Relaxed structures: P-3m1 Nd2O2Se(01-11) on I-42d CuGaS2(101)

3 cells of Nd2O2Se(01-11) on 3 of CuGaS2(101), with [10-1-1] along [1-3-1]; the film is strained by +1.7% and −2.0% in the plane and +0.4% along its normal. The learned potential PET-MAD placed the film on the substrate, for up to three pairs of terminations. DFT then relaxed up to 6 Å on each side of the interface, with the rest of the substrate held and the rest of the film rigid, and the same atoms of each slab alone.

The interface (30 Cu, 30 Ga, 36 Nd, 36 O, 60 S and 18 Se atoms), relaxed in r2SCAN+rVV10:
210
Lattice="7.9583 5.8653 0 -7.9583 5.8653 0 0 0 56" pbc="T T F"
S -6.631 5.031 7.159
S -1.326 5.031 7.159
S 3.98 5.031 7.159
S 1.266 2.735 8.146
S -1.387 8.601 8.146
S 3.919 8.601 8.146
Ga -5.686 6.636 8.284
Ga -0.381 6.636 8.284
Ga 4.925 6.636 8.284
Ga -2.661 4.394 8.838
Ga 2.645 4.394 8.838
Ga -0.008 10.259 8.838
S -3.904 6.236 9.567
S 1.401 6.236 9.567
S 6.707 6.236 9.567
Cu 0.099 2.175 10.027
Cu -2.554 8.04 10.027
Cu 2.752 8.04 10.027
S -1.339 3.873 10.669
S 3.967 3.873 10.669
S 1.314 9.738 10.669
Cu -5.339 5.646 11.25
Cu -0.033 5.646 11.25
Cu 5.272 5.646 11.25
S 1.327 1.569 11.861
S -1.326 7.435 11.861
S 3.98 7.435 11.861
Ga -2.653 3.332 12.451
Ga 2.653 3.332 12.451
Ga 0 9.197 12.451
S -3.982 5.098 13.042
S 1.324 5.098 13.042
S 6.629 5.098 13.042
Ga 0 0.999 13.634
Ga -2.653 6.865 13.634
Ga 2.653 6.865 13.634
S -1.326 2.767 14.227
S -3.979 8.632 14.227
S 1.326 8.632 14.227
Cu -5.306 4.532 14.817
Cu 0 4.532 14.817
Cu 5.306 4.532 14.817
S -6.629 6.298 15.408
S -1.324 6.298 15.408
S 3.982 6.298 15.408
Cu -2.653 2.199 16
Cu 2.653 2.199 16
Cu 0 8.065 16
S -3.979 3.964 16.589
S 1.326 3.964 16.589
S -1.326 9.83 16.589
Ga -2.653 5.732 17.183
Ga 2.653 5.732 17.183
Ga 0 11.597 17.183
S -1.329 1.633 17.774
S -3.982 7.498 17.774
S 1.324 7.498 17.774
Ga 0 3.399 18.366
Ga -2.653 9.264 18.366
Ga 2.653 9.264 18.366
S -6.632 5.166 18.959
S -1.326 5.166 18.959
S 3.979 5.166 18.959
Cu -5.306 6.931 19.548
Cu 0 6.932 19.548
Cu 5.306 6.931 19.548
S 1.329 2.832 20.14
S -1.324 8.698 20.14
S 3.982 8.698 20.14
Cu -2.653 4.599 20.732
Cu 2.653 4.599 20.732
Cu 0 10.464 20.732
S -3.979 6.364 21.321
S 1.326 6.364 21.321
S 6.632 6.364 21.321
Ga 0 2.266 21.915
Ga -2.653 8.131 21.915
Ga 2.653 8.131 21.915
S -1.329 4.032 22.506
S 3.977 4.032 22.506
S 1.324 9.898 22.506
Ga -5.306 5.798 23.097
Ga 0 5.798 23.097
Ga 5.306 5.799 23.097
S 1.326 1.701 23.691
S -1.326 7.566 23.691
S 3.979 7.566 23.691
Cu -2.653 3.466 24.28
Cu 2.653 3.466 24.28
Cu 0 9.331 24.28
S -3.955 5.265 24.835
S 1.329 5.23 24.887
S 6.597 5.2 24.908
Cu 0.006 1.081 25.452
Cu -2.638 7.023 25.507
Cu 2.673 6.976 25.477
S -1.265 2.905 25.966
S 1.356 8.773 26.015
S -4.039 8.741 26.109
Ga -5.332 4.706 26.561
Ga 0.038 4.638 26.692
Ga 5.264 4.631 26.707
S -1.228 6.476 27.232
S -6.674 6.422 27.273
S 3.93 6.398 27.291
Ga -2.612 2.315 27.694
Ga 2.584 2.351 27.912
Ga 0.153 8.216 27.868
S -3.856 4.21 28.2
S -1.367 9.837 28.502
S 1.34 4.186 28.557
Cu -2.924 6.221 28.609
Cu 7.589 5.964 28.677
Cu 2.99 6.1 29.329
S -1.573 1.743 29.542
S 1.317 7.681 29.696
Cu 2.896 9.14 29.735
S -4.294 7.575 29.811
Cu -2.128 8.236 29.932
Cu -0.224 3.499 29.971
O 3.448 5.772 31.242
O -4.462 3.808 31.508
Nd 4.554 7.685 32.061
Se -1.169 7.76 32.07
Se -0.996 3.9 32.17
Nd 4.464 3.88 32.227
Se 6.962 5.748 32.244
Nd -3.49 5.796 32.227
Nd 1.282 5.861 32.247
Nd 1.277 9.608 32.395
Nd 1.37 1.87 32.641
O -4.341 7.761 33.005
O 2.262 4.063 33.173
O -5.704 5.601 33.208
O 2.364 7.683 33.165
O 4.996 7.742 34.386
O 5.003 3.937 34.488
O -2.946 5.686 34.475
Nd -1.884 3.808 35.231
Nd 6.09 5.818 35.211
Nd -1.979 7.75 35.161
Se 0.426 5.818 35.297
Se 0.455 9.66 35.331
Se 0.507 1.89 35.378
Nd 2.842 3.853 35.455
Nd -5.11 5.767 35.472
Nd 2.827 7.722 35.47
O -4.049 3.798 36.271
O 3.904 5.803 36.273
O -4.052 7.736 36.272
O -1.434 3.849 37.536
O 6.525 5.804 37.536
O -1.434 7.759 37.536
Nd -0.329 1.934 38.324
Nd -0.329 5.844 38.324
Nd -0.329 9.754 38.324
Se 2.015 3.834 38.448
Se -5.943 5.789 38.448
Se 2.015 7.745 38.448
Nd -3.598 3.786 38.575
Nd 4.361 5.741 38.575
Nd -3.598 7.696 38.575
O -2.495 1.869 39.365
O -2.495 5.78 39.365
O -2.495 9.69 39.365
O 0.118 1.894 40.649
O 0.118 5.804 40.649
O 0.118 9.714 40.649
Nd 1.222 3.889 41.437
Nd -6.736 5.844 41.437
Nd 1.222 7.799 41.437
Se -4.392 3.834 41.56
Se 3.567 5.789 41.56
Se -4.392 7.745 41.56
Nd -2.046 1.831 41.688
Nd -2.046 5.741 41.688
Nd -2.046 9.651 41.688
O -0.944 3.825 42.478
O 7.014 5.78 42.478
O -0.944 7.735 42.478
O 1.669 3.849 43.761
O -6.289 5.804 43.761
O 1.669 7.759 43.761
Nd -5.183 3.848 44.559
Nd 2.775 5.803 44.559
Nd -5.183 7.758 44.559
Se 5.143 3.839 44.737
Se -2.816 5.794 44.737
Se 5.143 7.749 44.737
Nd -0.471 3.837 44.899
Nd 7.488 5.792 44.899
Nd -0.471 7.747 44.899
O 0.636 1.888 45.699
O 0.636 5.798 45.699
O 0.636 9.708 45.699
O -4.676 3.845 46.871
O 3.282 5.8 46.871
O -4.676 7.755 46.871
Nd 4.331 3.848 47.688
Nd -3.627 5.803 47.688
Nd 4.331 7.758 47.688
Nd 1.143 1.89 48.069
Se -1.295 3.846 48.101
Nd 1.143 5.8 48.069
Se 6.664 5.801 48.101
Se -1.295 7.757 48.101
Nd 1.144 9.71 48.069
O 2.246 3.846 48.67
O -5.712 5.801 48.67
O 2.246 7.756 48.67

The strained slab of P-3m1 Nd2O2Se(01-11) alone (36 Nd, 36 O and 18 Se atoms), relaxed in r2SCAN+rVV10:
90
Lattice="7.9583 5.8653 0 -7.9583 5.8653 0 0 0 30.72" pbc="T T F"
O -4.657 3.842 6.866
O 3.301 5.797 6.866
O -4.657 7.753 6.866
Se -1.117 3.842 7.416
Se 6.841 5.798 7.416
Se -1.117 7.753 7.416
Nd 4.366 3.842 7.466
Nd -3.592 5.797 7.466
Nd 4.366 7.752 7.466
Nd 1.216 1.887 7.839
Nd 1.216 5.797 7.839
Nd 1.216 9.708 7.839
O 2.253 3.842 8.617
O -5.705 5.797 8.617
O 2.253 7.752 8.617
O 4.922 3.84 9.761
O -3.037 5.795 9.761
O 4.922 7.75 9.761
Nd -1.945 3.844 10.524
Nd 6.013 5.799 10.524
Nd -1.945 7.754 10.524
Se 0.415 1.887 10.719
Se 0.415 5.798 10.719
Se 0.415 9.708 10.719
Nd 2.792 3.835 10.873
Nd -5.167 5.79 10.873
Nd 2.792 7.746 10.873
O -4.081 3.833 11.619
O 3.877 5.788 11.619
O -4.081 7.743 11.619
O -1.479 3.859 12.9
O 6.479 5.814 12.9
O -1.479 7.769 12.9
Nd -0.375 1.944 13.688
Nd -0.375 5.854 13.688
Nd -0.375 9.764 13.688
Se 1.97 3.844 13.812
Se -5.988 5.799 13.812
Se 1.97 7.755 13.812
Nd -3.643 3.796 13.939
Nd 4.315 5.751 13.939
Nd -3.643 7.706 13.939
O -2.541 1.879 14.729
O -2.54 5.79 14.729
O -2.541 9.7 14.729
O 0.072 1.904 16.013
O 0.072 5.814 16.013
O 0.072 9.724 16.013
Nd 1.177 3.899 16.801
Nd -6.782 5.854 16.801
Nd 1.177 7.809 16.801
Se -4.437 3.844 16.924
Se 3.521 5.799 16.924
Se -4.437 7.755 16.924
Nd -2.092 1.841 17.052
Nd -2.092 5.751 17.052
Nd -2.092 9.661 17.052
O -0.989 3.835 17.842
O 6.969 5.79 17.842
O -0.989 7.745 17.842
O 1.624 3.859 19.125
O -6.335 5.814 19.125
O 1.624 7.769 19.125
Nd -5.229 3.858 19.923
Nd 2.73 5.813 19.923
Nd -5.229 7.768 19.923
Se 5.098 3.849 20.101
Se -2.861 5.804 20.101
Se 5.098 7.759 20.101
Nd -0.516 3.847 20.263
Nd 7.442 5.802 20.263
Nd -0.516 7.757 20.263
O 0.591 1.898 21.064
O 0.591 5.808 21.064
O 0.591 9.718 21.064
O -4.721 3.855 22.235
O 3.237 5.81 22.235
O -4.721 7.765 22.235
Nd 4.286 3.858 23.052
Nd -3.672 5.813 23.052
Nd 4.286 7.768 23.052
Nd 1.098 1.9 23.433
Nd 1.098 5.81 23.433
Nd 1.098 9.72 23.433
Se -1.34 3.856 23.465
Se 6.618 5.811 23.465
Se -1.34 7.767 23.465
O 2.201 3.856 24.034
O -5.757 5.811 24.034
O 2.201 7.766 24.034

The interface (30 Cu, 30 Ga, 36 Nd, 36 O, 60 S and 18 Se atoms), relaxed in r2SCAN+rVV10:
210
Lattice="7.9583 5.8653 0 -7.9583 5.8653 0 0 0 56" pbc="T T F"
S -1.647 1.563 7.061
S -4.299 7.428 7.061
S 1.006 7.428 7.061
Cu -0.073 0.267 7.615
Cu -2.726 6.132 7.615
Cu 2.58 6.132 7.615
Cu -0.305 2.854 8.267
Cu -2.958 8.719 8.267
Cu 2.348 8.719 8.267
S -6.537 4.95 8.567
S -1.231 4.95 8.567
S 4.074 4.95 8.567
Ga -5.22 6.821 9.018
Ga 0.085 6.821 9.018
Ga 5.391 6.821 9.018
S 1.361 2.685 9.724
S -1.292 8.55 9.724
S 4.013 8.55 9.724
Ga -2.66 4.486 10.313
Ga 2.645 4.486 10.313
Ga -0.008 10.351 10.313
S -3.987 6.245 10.898
S 1.318 6.245 10.898
S 6.624 6.245 10.898
Cu 0.001 2.138 11.475
Cu -2.652 8.004 11.475
Cu 2.654 8.004 11.475
S -1.324 3.899 12.074
S 3.982 3.899 12.074
S 1.329 9.764 12.074
Cu -5.306 5.665 12.666
Cu 0 5.665 12.666
Cu 5.306 5.665 12.666
S 1.326 1.565 13.255
S -1.326 7.43 13.255
S 3.979 7.43 13.255
Ga -2.653 3.332 13.849
Ga 2.653 3.332 13.849
Ga 0 9.197 13.849
S -3.982 5.098 14.44
S 1.324 5.098 14.44
S 6.629 5.098 14.44
Ga 0 0.999 15.032
Ga -2.653 6.865 15.032
Ga 2.653 6.865 15.032
S -1.326 2.767 15.625
S -3.979 8.632 15.625
S 1.326 8.632 15.625
Cu -5.306 4.532 16.215
Cu 0 4.532 16.215
Cu 5.306 4.532 16.215
S -6.629 6.298 16.806
S -1.324 6.298 16.806
S 3.982 6.298 16.806
Cu -2.653 2.199 17.398
Cu 2.653 2.199 17.398
Cu 0 8.065 17.398
S -3.979 3.964 17.987
S 1.326 3.964 17.987
S -1.326 9.83 17.987
Ga -2.653 5.732 18.58
Ga 2.653 5.732 18.58
Ga 0 11.597 18.58
S -1.329 1.633 19.172
S -3.982 7.498 19.172
S 1.324 7.498 19.172
Ga 0 3.399 19.763
Ga -2.653 9.264 19.763
Ga 2.653 9.264 19.763
S -6.632 5.166 20.357
S -1.326 5.166 20.357
S 3.979 5.166 20.357
Cu -5.306 6.931 20.946
Cu 0 6.932 20.946
Cu 5.306 6.931 20.946
S 1.329 2.832 21.538
S -1.324 8.698 21.538
S 3.982 8.698 21.538
Cu -2.653 4.599 22.129
Cu 2.653 4.599 22.129
Cu 0 10.464 22.129
S -3.979 6.364 22.719
S 1.326 6.364 22.719
S 6.632 6.364 22.719
Ga 0 2.266 23.312
Ga -2.653 8.131 23.312
Ga 2.653 8.131 23.312
S -1.329 4.032 23.904
S 3.977 4.032 23.904
S 1.324 9.898 23.904
Ga -5.269 5.78 24.509
Ga 0.009 5.787 24.5
Ga 5.283 5.829 24.46
S 1.316 1.67 25.097
S -1.306 7.548 25.097
S 3.976 7.587 25.093
Cu 2.646 3.43 25.72
Cu -0.061 9.381 25.657
Cu -2.55 3.407 25.779
S -3.862 5.251 26.248
S 6.621 5.322 26.201
S 1.254 5.164 26.314
Cu 2.583 6.953 26.778
Cu 0 1.203 26.953
Cu -2.371 6.878 27.056
S -3.753 8.698 27.281
S 1.308 8.75 27.368
S -1.353 2.897 27.694
Ga -5.273 4.602 27.896
Ga 5.199 4.807 27.916
Ga -0.019 4.766 28.234
Ga 2.362 2.381 28.391
S 3.748 6.364 28.612
S -6.58 6.31 28.654
S -1.142 6.598 28.996
Ga -2.92 2.202 29.336
Ga 0.111 8.595 29.304
S -1.277 10.331 29.5
S 1.503 3.89 29.728
S -4.091 4.083 29.72
O 0.732 8.806 31.083
Se 5.218 7.147 31.73
O 0.647 1.18 31.836
O 0.558 5.202 31.92
Nd -0.375 10.97 32.123
Nd -0.348 3.183 32.251
Nd -0.498 7.076 32.266
Se -2.893 9.029 32.319
Nd 2.84 9.033 32.369
Se -2.778 5.147 32.461
Nd 2.73 5.14 32.483
Nd -5.165 7.062 32.594
O -6.231 4.944 33.234
O 1.801 3.194 33.348
O 1.784 7.202 33.283
O -0.916 11.018 34.457
O -0.878 3.137 34.552
O -0.883 7.128 34.571
Nd -1.953 5.131 35.304
Nd 6.012 7.091 35.328
Nd -2 9.065 35.277
Se 3.626 5.177 35.393
Se 3.657 9.029 35.408
Se -4.372 7.068 35.462
Nd 1.266 3.175 35.608
Nd -6.713 5.096 35.553
Nd 1.27 7.114 35.575
O 0.176 1.185 36.366
O 0.203 5.133 36.361
O 0.17 9.066 36.357
O -2.438 5.152 37.635
O 5.52 7.107 37.635
O -2.438 9.062 37.635
Nd -3.543 3.237 38.423
Nd 4.416 5.192 38.423
Nd -3.543 7.147 38.423
Se 2.071 3.182 38.547
Se -5.887 5.138 38.547
Se 2.071 7.093 38.547
Nd -0.274 1.179 38.674
Nd -0.275 5.089 38.674
Nd -0.275 8.999 38.674
O -1.377 3.173 39.464
O 6.581 5.128 39.464
O -1.377 7.083 39.464
O -3.99 3.197 40.748
O 3.968 5.152 40.748
O -3.99 7.107 40.748
Nd 2.864 3.237 41.536
Nd -5.094 5.192 41.536
Nd 2.864 7.147 41.536
Se 0.519 1.227 41.66
Se 0.519 5.138 41.66
Se 0.52 9.048 41.66
Nd -1.826 3.134 41.787
Nd 6.132 5.089 41.787
Nd -1.826 7.044 41.787
O -2.928 5.128 42.577
O 5.03 7.083 42.577
O -2.928 9.038 42.577
O 2.417 3.197 43.86
O -5.541 5.152 43.86
O 2.417 7.107 43.86
Nd 1.311 1.241 44.658
Nd 1.311 5.151 44.658
Nd 1.311 9.062 44.658
Se -1.057 3.187 44.836
Se 6.902 5.142 44.836
Se -1.057 7.097 44.836
Nd -3.401 5.14 44.998
Nd 4.557 7.095 44.998
Nd -3.401 9.05 44.998
O 3.45 5.146 45.799
O -4.508 7.101 45.799
O 3.45 9.056 45.799
O 0.804 1.238 46.971
O 0.804 5.148 46.971
O 0.804 9.058 46.971
Nd -0.245 3.196 47.787
Nd -0.245 7.106 47.787
Nd -0.245 11.017 47.787
Se -2.578 5.15 48.2
Nd 2.943 5.148 48.168
Nd -5.016 7.104 48.168
Se 5.381 7.105 48.2
Se -2.578 9.06 48.2
Nd 2.943 9.059 48.168
O 1.84 3.194 48.769
O -6.118 5.149 48.769
O 1.84 7.105 48.769
